Relaxed point defects in Zn4Ta2O9 (P-3c1)

Each is one defect in a periodic cell, named by the atoms that it adds and removes. Nearby atoms may have rearranged, and its site needn't be the most stable one. Unless it was free, the lattice is the bulk crystal's, which may come from another functional.

O in place of one Zn atom (O73Ta16Zn31, charge +2), loosely relaxed in r2SCAN:
120
Lattice="10.344 0 0 5.172 8.9582 0 0 0 14.1514" pbc="T T T"
Zn 12.892 7.493 0.143
Zn 5.097 2.955 0.2
Zn 7.757 7.443 0.234
Zn 10.346 2.983 0.257
O 8.63 0.066 1.127
O 3.521 5.932 1.094
O 3.453 0.094 1.165
O 0.924 1.395 1.206
O 6.112 1.465 1.195
O 8.539 2.92 1.243
O 5.994 4.546 1.184
O 11.221 4.615 1.183
O 8.725 5.87 1.244
O 5.957 7.339 1.219
O 11.109 7.443 1.186
O 3.272 2.935 1.303
Ta 7.68 4.454 1.949
Ta 5.16 0.032 1.986
Ta 12.945 4.592 1.963
Ta 5.138 8.889 1.973
Zn 2.557 1.456 2.663
Zn 10.399 6.07 2.666
Zn 7.755 1.494 2.78
Zn 5.238 5.91 2.844
O 1.491 0.021 3.534
O 6.642 0.01 3.526
O 9.515 1.057 3.508
O 4.391 1.288 3.515
O 3.998 4.413 3.522
O 7.183 5.692 3.524
O 12.233 5.798 3.544
O 4.478 7.568 3.523
O 9.602 7.685 3.534
O 7.101 3.222 3.556
O 11.837 3.294 3.56
O 9.616 4.39 3.595
O 10.416 3.201 3.832
Zn 5.131 2.955 4.333
Zn 7.753 7.469 4.32
Zn 12.986 7.534 4.3
Ta 10.38 0.093 5.08
Ta 10.34 8.947 5.074
Ta 7.754 4.4 5.152
Ta 12.881 4.573 5.153
O 5.923 1.565 5.841
O 3.491 3.072 5.826
O 8.553 5.981 5.844
O 6.145 7.52 5.824
O 6.037 4.383 5.905
O 13.726 6.046 5.934
O 11.301 7.544 5.896
O 13.818 8.849 5.864
O 8.636 8.855 5.892
O 11.161 1.495 5.993
O 8.641 3.029 6.014
O 11.286 4.48 6.071
Zn 2.615 1.518 6.871
Zn 7.734 1.459 6.879
Zn 5.199 6.024 6.863
Zn 10.314 6.019 6.905
Zn 10.347 3.001 7.214
Zn 5.169 3.007 7.337
Zn 7.743 7.48 7.288
Zn 12.933 7.472 7.335
O 4.226 1.449 8.239
O 6.824 5.919 8.241
O 1.725 0.098 8.28
O 6.869 0.112 8.26
O 9.393 1.449 8.271
O 1.813 2.941 8.3
O 6.965 2.946 8.307
O 4.287 4.593 8.265
O 9.481 4.592 8.303
O 11.983 5.962 8.343
O 4.406 7.436 8.262
O 9.549 7.446 8.251
Ta 5.152 0.012 9.066
Ta 10.345 0.024 9.062
Ta 7.757 4.489 9.073
Ta 12.919 4.488 9.079
Zn 2.561 1.514 9.88
Zn 7.743 1.505 9.883
Zn 5.161 5.981 9.879
Zn 10.34 5.965 9.895
O 3.676 0.017 10.607
O 8.85 0.007 10.6
O 5.889 1.292 10.612
O 11.067 1.283 10.618
O 3.322 3.201 10.627
O 8.485 3.204 10.628
O 6.275 4.504 10.622
O 11.446 4.472 10.637
O 3.328 5.751 10.63
O 8.492 5.767 10.625
O 5.901 7.682 10.606
O 11.062 7.687 10.607
Zn 5.172 3.007 11.33
Zn 7.743 7.47 11.341
Zn 12.917 7.463 11.295
Zn 10.33 2.985 11.35
Ta 10.324 0.007 12.146
Ta 5.142 0.011 12.153
Ta 7.753 4.472 12.164
Ta 12.915 4.474 12.164
O 12.142 6.024 12.94
O 14.55 7.522 12.925
O 12.032 8.881 12.944
O 4.367 1.532 12.982
O 9.571 1.544 12.963
O 6.8 3.047 12.972
O 11.977 3.05 12.993
O 4.284 4.36 12.986
O 9.457 4.367 12.987
O 6.993 6.008 12.986
O 9.386 7.523 12.961
O 6.862 8.832 12.958
Zn 2.535 1.468 13.88
Zn 7.756 1.498 13.9
Zn 5.163 5.99 13.858
Zn 10.335 5.968 13.869

O in place of one Zn atom (O73Ta16Zn31, charge -2), loosely relaxed in r2SCAN:
120
Lattice="10.344 0 0 5.172 8.9582 0 0 0 14.1514" pbc="T T T"
Zn 5.201 2.939 0.185
Zn 7.751 7.497 0.198
Zn 12.924 7.458 0.193
O 8.652 0.072 1.145
O 6.005 4.553 1.149
O 8.629 5.91 1.11
O 11.128 7.507 1.136
O 3.474 0.087 1.183
O 6.129 1.431 1.208
O 3.437 2.938 1.152
O 11.19 5.135 1.247
O 3.521 5.878 1.156
O 5.942 7.339 1.168
O 11.216 3.639 1.263
O 1.05 1.268 1.37
O 8.454 2.903 1.384
Ta 5.173 0.008 1.986
Ta 2.635 4.421 2.003
Ta 7.699 4.525 1.972
Ta 5.151 8.832 2.002
Zn 2.588 1.391 2.84
Zn 7.69 1.492 2.81
Zn 5.153 5.93 2.826
Zn 10.295 2.917 2.91
Zn 10.325 6.025 2.936
O 9.576 1.23 3.529
O 4.043 4.438 3.48
O 9.232 4.473 3.516
O 7.003 5.734 3.514
O 4.425 7.629 3.533
O 9.562 7.688 3.542
O 4.433 1.281 3.562
O 1.874 3.141 3.582
O 6.984 3.191 3.592
O 12.181 5.719 3.581
O 6.636 8.89 3.606
O 11.82 8.918 3.553
Zn 5.14 2.997 4.33
Zn 12.951 7.428 4.322
Zn 7.725 7.4 4.353
Ta 10.359 0.071 5.098
Ta 7.809 4.374 5.08
Ta 12.815 4.417 5.094
Ta 10.334 8.954 5.087
O 8.513 5.99 5.84
O 13.678 5.973 5.845
O 5.932 1.511 5.905
O 3.533 3.035 5.874
O 6.058 4.36 5.872
O 6.092 7.525 5.886
O 11.269 7.507 5.88
O 8.63 8.843 5.906
O 13.795 8.837 5.873
O 11.145 1.472 6.009
O 8.636 3.002 6
O 11.215 4.42 6.013
Zn 5.155 5.955 6.764
Zn 7.729 1.438 6.897
Zn 2.619 1.486 6.894
Zn 10.298 5.995 6.883
Zn 10.334 2.97 7.226
Zn 5.178 2.999 7.311
Zn 12.941 7.432 7.292
Zn 7.705 7.456 7.311
O 4.277 4.59 8.222
O 6.801 5.885 8.243
O 4.413 7.426 8.246
O 9.54 7.434 8.248
O 1.726 0.088 8.305
O 6.869 0.065 8.261
O 4.247 1.434 8.257
O 9.383 1.432 8.278
O 1.814 2.929 8.265
O 6.963 2.922 8.3
O 9.472 4.578 8.256
O 11.972 5.938 8.284
Ta 12.91 4.478 9.046
Ta 10.337 0.006 9.073
Ta 7.77 4.462 9.057
Ta 10.329 8.944 9.069
Zn 5.175 5.974 9.808
Zn 2.546 1.512 9.928
Zn 7.784 1.505 9.925
Zn 10.342 5.943 9.936
O 3.688 0.027 10.604
O 5.92 1.284 10.611
O 11.051 1.281 10.616
O 3.36 3.21 10.552
O 8.505 3.216 10.607
O 6.268 4.482 10.592
O 11.464 4.461 10.595
O 3.338 5.767 10.566
O 8.468 5.787 10.558
O 5.914 7.666 10.6
O 11.066 7.675 10.608
O 14.02 8.921 10.582
Zn 5.172 2.993 11.331
Zn 7.762 7.481 11.342
Zn 12.916 7.453 11.343
Zn 10.345 2.987 11.623
Ta 2.616 4.49 12.113
Ta 7.729 4.49 12.132
Ta 5.169 8.939 12.144
Ta 5.19 0.045 12.166
O 12.084 3.026 12.835
O 9.452 4.467 12.832
O 9.531 1.484 12.871
O 4.34 4.376 12.901
O 6.966 6.041 12.911
O 12.163 6.034 12.906
O 14.562 7.499 12.938
O 9.381 7.551 12.916
O 4.39 1.547 12.961
O 6.847 3.041 12.987
O 6.872 8.878 12.99
O 12.06 8.893 12.958
Zn 10.283 5.976 13.783
Zn 5.163 5.953 13.9
Zn 2.449 1.575 13.99
Zn 7.91 1.583 13.998

O in place of one Zn atom (O73Ta16Zn31, charge -4), loosely relaxed in r2SCAN:
120
Lattice="10.344 0 0 5.172 8.9582 0 0 0 14.1514" pbc="T T T"
Zn 12.921 7.399 0.117
Zn 10.305 2.934 0.21
Zn 7.702 7.492 0.155
Zn 5.094 2.922 0.285
O 8.593 5.892 1.004
O 3.463 0.048 1.149
O 8.613 0.06 1.146
O 0.929 1.406 1.121
O 11.194 4.486 1.098
O 11.122 7.432 1.086
O 6.069 1.395 1.232
O 3.298 2.908 1.219
O 8.463 2.921 1.16
O 5.991 4.514 1.17
O 3.503 5.872 1.191
O 5.943 7.427 1.17
Ta 7.756 4.531 1.949
Ta 12.824 4.481 2.03
Ta 10.324 8.844 1.986
Ta 15.476 8.949 1.973
Zn 7.726 1.526 2.815
Zn 2.565 1.579 2.811
Zn 5.102 5.947 2.835
O 9.068 4.44 3.435
O 6.954 5.772 3.44
O 1.5 0.073 3.508
O 4.421 1.248 3.518
O 9.561 1.225 3.483
O 12.237 5.836 3.457
O 4.479 7.684 3.493
O 11.82 8.926 3.532
O 6.93 3.169 3.557
O 12.215 3.271 3.568
O 4.015 4.529 3.571
O 9.577 7.638 3.556
Zn 10.325 5.851 3.75
Zn 5.067 3.031 4.205
Zn 7.653 7.451 4.221
Zn 13.017 7.48 4.223
Ta 10.351 0.222 5.015
Ta 7.812 4.37 5.024
Ta 5.164 0.082 5.074
Ta 12.771 4.442 5.148
O 10.86 4.853 5.384
O 3.631 2.969 5.739
O 6.07 4.42 5.848
O 8.44 6.036 5.777
O 13.676 6.095 5.757
O 6.073 7.605 5.766
O 6.022 1.522 5.912
O 11.258 7.604 5.91
O 8.638 8.901 5.885
O 13.839 8.913 5.874
O 11.177 1.583 5.991
O 8.651 3.059 6.028
Zn 5.147 6.027 6.647
Zn 7.786 1.466 6.917
Zn 2.636 1.556 6.929
Zn 10.314 6.031 6.863
O 12.29 4.209 7.062
Zn 7.725 7.437 7.146
Zn 5.204 3.057 7.191
Zn 10.427 3.054 7.16
Zn 12.93 7.439 7.174
O 4.347 1.447 8.152
O 9.528 4.586 8.237
O 6.839 5.87 8.199
O 9.551 7.424 8.212
O 6.891 8.891 8.2
O 9.406 1.424 8.276
O 6.991 2.928 8.292
O 4.348 4.572 8.271
O 4.373 7.435 8.276
O 6.897 0.048 8.37
O 1.84 2.529 8.628
O 12.078 6.164 8.566
Ta 2.552 4.336 8.911
Ta 0.071 0.017 9.036
Ta 5.091 0.015 9.049
Ta 7.787 4.472 9.031
Zn 5.189 5.9 9.744
Zn 7.757 1.492 9.871
Zn 10.343 5.929 9.876
Zn 12.876 7.37 10.115
Zn 2.533 1.51 10.176
O 11.468 4.431 10.533
O 10.992 1.19 10.645
O 5.897 1.259 10.616
O 3.398 3.21 10.574
O 8.536 3.178 10.586
O 6.316 4.441 10.566
O 3.37 5.68 10.567
O 8.494 5.751 10.576
O 5.872 7.609 10.583
O 11.008 7.664 10.622
O 13.98 8.888 10.585
O 8.826 8.951 10.557
Zn 5.172 2.974 11.385
Zn 10.375 2.959 11.377
Zn 7.724 7.452 11.357
Ta 7.743 4.446 12.124
Ta 12.941 4.545 12.09
Ta 15.379 8.835 12.142
Ta 10.407 8.905 12.16
O 11.993 3.008 12.814
O 4.371 1.485 12.931
O 9.522 1.454 12.949
O 6.792 3.022 12.924
O 9.459 4.323 12.913
O 6.949 5.973 12.892
O 9.373 7.496 12.896
O 6.824 8.818 12.882
O 4.277 4.332 12.957
O 12.088 5.933 12.986
O 14.594 7.417 13.041
O 12.03 8.898 13.034
Zn 2.535 1.49 13.873
Zn 7.713 1.49 13.981
Zn 5.162 5.885 13.999
Zn 10.318 5.928 14.014

O in place of one Zn atom (O73Ta16Zn31, charge +1, atomic moments summing to 0.9 μB), loosely relaxed in r2SCAN:
120
Lattice="10.344 0 0 5.172 8.9582 0 0 0 14.1514" pbc="T T T"
Zn 12.899 7.51 0.131
Zn 5.095 2.95 0.185
Zn 10.346 2.985 0.249
Zn 7.761 7.452 0.222
O 8.621 0.077 1.134
O 3.53 5.943 1.094
O 3.455 0.097 1.164
O 0.92 1.396 1.205
O 6.108 1.476 1.198
O 8.54 2.932 1.245
O 5.982 4.548 1.178
O 11.228 4.622 1.183
O 5.957 7.349 1.21
O 11.111 7.454 1.179
O 3.272 2.942 1.297
O 8.725 5.866 1.256
Ta 7.662 4.457 1.941
Ta 5.167 0.041 1.986
Ta 12.961 4.601 1.955
Ta 15.473 8.894 1.984
Zn 2.556 1.427 2.65
Zn 10.415 6.09 2.653
Zn 7.765 1.489 2.788
Zn 5.235 5.923 2.849
O 1.485 0.006 3.532
O 6.634 0.017 3.52
O 9.537 1.101 3.504
O 4.387 1.289 3.509
O 3.99 4.41 3.518
O 7.184 5.686 3.525
O 12.224 5.781 3.542
O 4.458 7.571 3.505
O 9.604 7.679 3.528
O 7.116 3.225 3.553
O 11.798 3.251 3.557
O 9.688 4.344 3.587
O 10.438 3.209 3.892
Zn 5.124 2.953 4.327
Zn 7.758 7.463 4.321
Zn 12.975 7.542 4.299
Ta 10.374 0.086 5.07
Ta 10.334 8.947 5.072
Ta 7.717 4.399 5.162
Ta 12.889 4.591 5.156
O 5.907 1.565 5.847
O 3.476 3.074 5.815
O 8.549 5.968 5.832
O 6.138 7.527 5.832
O 6.013 4.39 5.91
O 13.724 6.053 5.94
O 11.301 7.547 5.885
O 13.816 8.849 5.86
O 8.635 8.853 5.89
O 11.137 1.496 5.988
O 8.62 3.033 6.008
O 11.285 4.494 6.051
Zn 7.734 1.445 6.868
Zn 2.602 1.521 6.863
Zn 5.2 6.034 6.886
Zn 10.309 6.025 6.896
Zn 10.337 2.995 7.211
Zn 5.166 2.993 7.347
Zn 7.734 7.486 7.297
Zn 12.931 7.472 7.344
O 1.725 0.101 8.293
O 6.865 0.111 8.257
O 4.221 1.444 8.25
O 9.386 1.441 8.279
O 1.809 2.945 8.291
O 6.959 2.948 8.312
O 4.284 4.582 8.265
O 9.471 4.585 8.294
O 6.825 5.913 8.255
O 11.987 5.958 8.342
O 4.41 7.432 8.275
O 9.553 7.438 8.251
Ta 5.152 0.006 9.066
Ta 10.345 0.023 9.065
Ta 7.763 4.481 9.079
Ta 12.918 4.482 9.075
Zn 2.57 1.502 9.876
Zn 7.753 1.501 9.878
Zn 5.17 5.978 9.882
Zn 10.342 5.967 9.894
O 3.684 0.01 10.61
O 8.856 0.01 10.611
O 5.896 1.287 10.613
O 11.076 1.285 10.623
O 3.316 3.199 10.63
O 8.488 3.201 10.633
O 6.275 4.5 10.636
O 11.447 4.476 10.639
O 3.333 5.749 10.632
O 8.493 5.764 10.63
O 5.902 7.681 10.618
O 11.065 7.687 10.61
Zn 5.17 2.998 11.317
Zn 10.337 2.985 11.344
Zn 7.748 7.468 11.325
Zn 12.927 7.464 11.278
Ta 5.152 0.007 12.152
Ta 10.332 0.007 12.15
Ta 7.756 4.471 12.167
Ta 12.919 4.477 12.164
O 12.147 6.024 12.944
O 14.554 7.526 12.932
O 12.037 8.884 12.948
O 4.368 1.531 12.974
O 9.572 1.543 12.963
O 6.805 3.05 12.981
O 11.98 3.053 12.996
O 4.285 4.362 12.992
O 9.462 4.368 12.992
O 6.999 6 12.999
O 9.392 7.523 12.965
O 6.871 8.836 12.96
Zn 2.538 1.471 13.875
Zn 7.761 1.5 13.902
Zn 5.169 5.996 13.854
Zn 10.339 5.969 13.872

O in place of one Zn atom (O73Ta16Zn31, charge -1, atomic moments summing to 0.9 μB), loosely relaxed in r2SCAN:
120
Lattice="10.344 0 0 5.172 8.9582 0 0 0 14.1514" pbc="T T T"
Zn 5.225 2.935 0.159
Zn 7.754 7.487 0.2
Zn 12.919 7.47 0.183
O 8.652 0.063 1.146
O 3.464 2.935 1.137
O 6.022 4.55 1.147
O 3.55 5.891 1.136
O 8.672 5.91 1.13
O 3.476 0.089 1.184
O 6.14 1.431 1.208
O 11.22 3.683 1.194
O 11.223 5.076 1.201
O 5.954 7.336 1.175
O 11.121 7.472 1.153
O 1.039 1.295 1.391
O 8.509 2.899 1.405
Ta 5.182 0.005 1.984
Ta 2.749 4.428 2
Ta 7.712 4.524 1.97
Ta 5.149 8.827 2.002
Zn 2.581 1.37 2.848
Zn 7.689 1.485 2.821
Zn 5.201 5.952 2.834
Zn 10.274 2.882 2.878
Zn 10.313 6.037 2.949
O 9.568 1.216 3.533
O 1.836 3.161 3.501
O 4.069 4.442 3.461
O 9.265 4.462 3.504
O 7.036 5.736 3.502
O 12.178 5.729 3.529
O 4.42 7.62 3.522
O 9.555 7.694 3.541
O 4.427 1.288 3.551
O 6.998 3.196 3.587
O 6.628 8.882 3.618
O 11.808 8.921 3.551
Zn 12.949 7.448 4.33
Zn 5.162 2.982 4.355
Zn 7.725 7.404 4.383
Ta 10.359 0.067 5.111
Ta 7.812 4.372 5.087
Ta 12.778 4.429 5.084
Ta 10.322 8.951 5.089
O 3.497 3.037 5.828
O 8.509 5.99 5.84
O 13.66 5.962 5.823
O 5.92 1.517 5.901
O 6.056 4.358 5.868
O 6.076 7.516 5.902
O 11.26 7.504 5.869
O 8.618 8.848 5.903
O 13.782 8.83 5.863
O 11.14 1.482 5.997
O 8.634 2.996 5.994
O 11.19 4.425 5.994
Zn 5.143 5.943 6.788
Zn 7.725 1.438 6.898
Zn 2.601 1.49 6.895
Zn 10.285 5.999 6.895
Zn 10.326 2.97 7.223
Zn 5.171 2.99 7.322
Zn 12.929 7.448 7.3
Zn 7.689 7.463 7.327
O 4.264 4.578 8.225
O 4.402 7.422 8.25
O 1.717 0.096 8.311
O 6.858 0.072 8.255
O 4.231 1.437 8.253
O 9.38 1.426 8.271
O 1.804 2.941 8.257
O 6.957 2.923 8.307
O 9.467 4.576 8.255
O 6.795 5.883 8.254
O 11.97 5.938 8.278
O 9.531 7.434 8.25
Ta 10.326 0.006 9.075
Ta 7.771 4.463 9.063
Ta 12.895 4.479 9.05
Ta 10.318 8.945 9.066
Zn 5.172 5.972 9.816
Zn 2.541 1.506 9.911
Zn 7.779 1.511 9.915
Zn 10.342 5.946 9.937
O 3.688 0.028 10.604
O 5.915 1.284 10.611
O 11.052 1.281 10.625
O 3.34 3.207 10.574
O 8.505 3.216 10.614
O 6.268 4.482 10.607
O 11.46 4.461 10.614
O 8.473 5.781 10.567
O 13.672 5.769 10.584
O 5.907 7.668 10.608
O 11.07 7.675 10.607
O 14.019 8.934 10.586
Zn 5.17 2.994 11.316
Zn 7.759 7.477 11.327
Zn 12.922 7.465 11.335
Zn 10.342 2.985 11.63
Ta 2.613 4.491 12.123
Ta 7.74 4.481 12.138
Ta 5.194 0.05 12.156
Ta 5.172 8.942 12.151
O 9.548 1.489 12.888
O 12.073 3.045 12.905
O 4.337 4.385 12.902
O 9.457 4.463 12.863
O 6.984 6.036 12.924
O 14.552 7.499 12.936
O 9.372 7.564 12.912
O 4.394 1.553 12.96
O 6.87 3.036 13.006
O 12.142 6.01 12.954
O 6.868 8.873 13.005
O 12.058 8.878 12.957
Zn 10.25 6.016 13.771
Zn 5.182 5.966 13.877
Zn 2.481 1.54 13.983
Zn 7.928 1.578 14.009

O in place of one Zn atom (O73Ta16Zn31, charge -3, atomic moments summing to 0.9 μB), loosely relaxed in r2SCAN:
120
Lattice="10.344 0 0 5.172 8.9582 0 0 0 14.1514" pbc="T T T"
Zn 12.926 7.411 0.113
Zn 10.307 2.937 0.22
Zn 7.707 7.496 0.166
Zn 5.121 2.929 0.285
O 8.603 5.899 1.022
O 3.463 0.059 1.15
O 8.615 0.067 1.146
O 0.933 1.405 1.121
O 11.203 4.492 1.096
O 11.126 7.436 1.086
O 6.078 1.398 1.23
O 3.312 2.911 1.207
O 8.476 2.927 1.171
O 6.008 4.525 1.184
O 3.512 5.875 1.185
O 5.946 7.424 1.176
Ta 7.773 4.533 1.966
Ta 12.839 4.479 2
Ta 10.33 8.851 1.979
Ta 15.478 8.948 1.972
Zn 7.735 1.515 2.806
Zn 2.563 1.561 2.788
Zn 5.115 5.944 2.824
O 1.496 0.065 3.511
O 9.564 1.217 3.487
O 4.416 1.255 3.518
O 9.099 4.458 3.469
O 6.96 5.765 3.463
O 12.248 5.825 3.452
O 4.475 7.671 3.495
O 11.816 8.924 3.53
O 6.957 3.166 3.558
O 12.216 3.264 3.554
O 4.027 4.514 3.572
O 9.581 7.64 3.551
Zn 10.348 5.865 3.734
Zn 5.095 3.017 4.199
Zn 7.661 7.451 4.228
Zn 13.015 7.478 4.223
Ta 10.35 0.21 5.012
Ta 7.804 4.37 5.034
Ta 5.166 0.077 5.064
Ta 12.812 4.406 5.094
O 10.937 4.923 5.42
O 3.617 2.969 5.77
O 8.456 6.019 5.798
O 13.662 6.041 5.783
O 6.074 7.595 5.773
O 6.009 1.53 5.902
O 6.06 4.407 5.854
O 11.263 7.611 5.911
O 8.635 8.872 5.868
O 13.83 8.898 5.869
O 11.178 1.563 5.993
O 8.649 3.052 6.029
Zn 5.144 6.024 6.629
Zn 2.647 1.493 6.895
Zn 7.766 1.453 6.91
Zn 10.288 6.06 6.896
O 12.126 4.1 7.038
Zn 5.207 3.049 7.203
Zn 10.343 2.98 7.209
Zn 7.707 7.424 7.158
Zn 12.933 7.452 7.154
O 4.344 1.44 8.142
O 4.294 4.573 8.236
O 6.81 5.868 8.21
O 9.531 7.43 8.224
O 6.896 8.914 8.204
O 9.416 1.427 8.272
O 6.986 2.919 8.297
O 9.506 4.592 8.251
O 4.364 7.431 8.272
O 6.902 0.034 8.372
O 12.055 6.132 8.505
O 1.903 2.569 8.584
Ta 2.549 4.372 8.949
Ta 0.069 0.005 9.034
Ta 5.09 0.017 9.049
Ta 7.767 4.471 9.041
Zn 5.192 5.907 9.752
Zn 7.748 1.503 9.886
Zn 10.319 5.926 9.896
Zn 12.876 7.397 10.097
Zn 2.545 1.516 10.167
O 11.461 4.439 10.538
O 3.352 5.695 10.544
O 11.012 1.214 10.616
O 5.891 1.26 10.61
O 3.384 3.224 10.568
O 8.528 3.187 10.591
O 6.297 4.441 10.574
O 8.473 5.756 10.584
O 5.873 7.621 10.579
O 11.013 7.657 10.613
O 13.992 8.907 10.576
O 8.83 8.955 10.557
Zn 5.164 2.973 11.403
Zn 10.365 2.958 11.397
Zn 7.728 7.463 11.37
Ta 7.741 4.453 12.135
Ta 12.934 4.552 12.104
Ta 15.389 8.844 12.139
Ta 10.413 8.909 12.16
O 11.996 3.02 12.82
O 4.377 1.494 12.92
O 9.531 1.469 12.932
O 6.791 3.027 12.933
O 4.278 4.347 12.95
O 9.456 4.331 12.921
O 6.951 5.982 12.903
O 9.377 7.5 12.897
O 6.831 8.826 12.875
O 12.091 5.946 12.988
O 14.603 7.433 13.04
O 12.037 8.904 13.029
Zn 2.544 1.489 13.868
Zn 7.727 1.495 13.978
Zn 5.175 5.895 13.995
Zn 10.317 5.938 14.015

O in place of one Ta atom (O73Ta15Zn32, charge +1), loosely relaxed in r2SCAN:
120
Lattice="10.344 0 0 5.172 8.9582 0 0 0 14.1514" pbc="T T T"
Zn 5.167 2.971 0.202
Zn 10.242 3.048 0.167
Zn 12.935 7.391 0.156
Zn 7.719 7.512 0.305
O 3.301 2.893 1.145
O 6.053 4.528 1.121
O 5.942 7.214 1.109
O 3.442 0.147 1.23
O 8.921 0.196 1.193
O 10.941 1.212 1.199
O 6.181 1.407 1.151
O 8.497 2.935 1.212
O 11.197 4.535 1.196
O 3.481 5.906 1.182
O 8.719 5.916 1.2
O 11.151 7.44 1.177
O 10.211 0.162 1.602
Ta 5.203 0.007 1.991
Ta 2.582 4.441 1.988
Ta 7.718 4.51 2.004
Zn 5.151 6.234 2.709
Zn 2.533 1.369 2.838
Zn 7.871 1.51 2.829
Zn 10.332 5.959 2.822
O 6.686 0.03 3.486
O 4.45 1.293 3.534
O 1.86 3.14 3.496
O 7.023 3.193 3.537
O 4.059 4.523 3.501
O 9.232 4.467 3.546
O 12.17 5.745 3.532
O 6.988 5.751 3.506
O 9.63 7.688 3.527
O 6.732 8.919 3.719
O 9.53 1.399 3.796
O 14.666 7.622 3.75
Zn 5.163 3.028 4.198
Zn 7.785 7.411 4.327
Zn 10.386 3.032 4.358
Zn 12.859 7.463 4.352
Ta 5.176 8.951 4.962
Ta 5.176 0.04 5.076
Ta 2.633 4.47 5.058
Ta 7.744 4.458 5.079
O 11.218 4.365 5.819
O 8.527 6.03 5.836
O 11.309 7.514 5.816
O 5.98 1.534 5.893
O 3.55 3.017 5.85
O 6.022 4.384 5.869
O 8.691 8.875 5.94
O 11.099 1.544 5.957
O 8.665 3.089 5.968
O 13.685 5.956 5.953
O 6.132 7.531 5.957
O 13.808 8.811 5.978
Zn 2.572 1.49 6.835
Zn 5.192 5.998 6.845
Zn 10.352 5.971 6.81
Zn 7.794 1.459 6.853
Zn 5.183 2.981 7.277
Zn 10.358 2.958 7.307
Zn 7.748 7.47 7.299
Zn 12.97 7.472 7.328
O 9.502 4.577 8.245
O 1.746 0.1 8.332
O 6.891 0.08 8.296
O 4.242 1.442 8.274
O 9.409 1.433 8.316
O 1.834 2.948 8.274
O 6.993 2.929 8.264
O 4.315 4.567 8.258
O 6.835 5.903 8.261
O 11.999 5.92 8.258
O 4.433 7.391 8.333
O 9.591 7.415 8.252
Ta 7.774 4.464 9.041
Ta 5.164 0.001 9.071
Ta 2.61 4.485 9.062
Ta 5.189 8.954 9.099
Zn 10.349 5.966 9.83
Zn 2.59 1.488 9.871
Zn 7.761 1.489 9.865
Zn 5.188 5.98 9.89
O 8.871 0.006 10.634
O 0.753 1.274 10.649
O 5.925 1.265 10.619
O 3.326 3.186 10.625
O 8.502 3.2 10.595
O 6.286 4.479 10.584
O 11.457 4.476 10.609
O 3.334 5.744 10.615
O 8.509 5.76 10.584
O 11.086 7.657 10.634
O 8.876 8.953 10.629
O 5.912 7.686 10.675
Zn 5.184 2.98 11.318
Zn 10.341 2.983 11.286
Zn 12.947 7.453 11.291
Zn 7.768 7.46 11.357
Ta 7.762 4.503 12.118
Ta 10.338 0.016 12.186
Ta 12.904 4.456 12.153
Ta 10.378 8.935 12.153
O 4.451 1.542 12.944
O 9.54 1.567 12.944
O 6.796 3.073 12.909
O 9.465 4.402 12.947
O 6.998 6.044 12.897
O 12.129 5.995 12.941
O 11.972 3.027 13.001
O 4.278 4.405 12.96
O 14.537 7.547 12.982
O 9.385 7.559 12.994
O 12.08 8.85 13.004
O 6.855 8.908 13.054
Zn 7.722 1.563 13.844
Zn 2.666 1.496 13.852
Zn 5.177 5.965 13.889
Zn 10.328 5.986 13.934
